Relaxed crystal structures

Ga3O3(BO3) (P63/m), relaxed in r2SCAN:
{"group": "P6_3/m", "cell": {"a": 8.645, "c": 3.13}, "sites": [["B", "2c", "1/3", "2/3", 0.25], ["Ga", "6h", 0.3311, 0.0006, 0.25], ["O", "6h", 0.4044, 0.5538, 0.25], ["O", "6h", 0.3101, 0.2033, 0.25]]}

InGa3O6 (R-3), relaxed in r2SCAN:
{"group": "R-3", "cell": {"a": 5.122, "c": 27.518}, "sites": [["In", "6c", 0, 0, 0.0703], ["Ga", "6c", 0, 0, 0.1776], ["Ga", "6c", 0, 0, 0.3244], ["Ga", "6c", 0, 0, 0.4299], ["O", "18f", 0.6876, -0.0016, 0.1268], ["O", "18f", 0.2777, -0.0274, 0.3746]]}

In3O3(BO3) (P63/m), relaxed in r2SCAN:
{"group": "P6_3/m", "cell": {"a": 9.247, "c": 3.468}, "sites": [["B", "2c", "1/3", "2/3", 0.25], ["In", "6h", 0.3474, 0.0187, 0.25], ["O", "6h", 0.3939, 0.5555, 0.25], ["O", "6h", 0.315, 0.2211, 0.25]]}

Ga3AlO6 (P-1), relaxed in r2SCAN:
{"group": "P-1", "cell": {"a": 6.009, "b": 6.251, "c": 5.769, "alpha": 103.62, "beta": 89.97, "gamma": 76.07}, "sites": [["Ga", "2i", 0.9542, 0.1829, 0.7949], ["Ga", "2i", 0.4547, 0.1802, 0.7961], ["Al", "2i", 0.8311, 0.681, 0.6807], ["Ga", "2i", 0.3291, 0.6801, 0.6876], ["O", "2i", 0.9272, 0.3269, 0.113], ["O", "2i", 0.408, 0.3318, 0.1134], ["O", "2i", 0.7513, 0.9966, 0.2601], ["O", "2i", 0.2497, 0.9997, 0.256], ["O", "2i", 0.594, 0.6554, 0.4402], ["O", "2i", 0.0804, 0.6479, 0.4358]]}
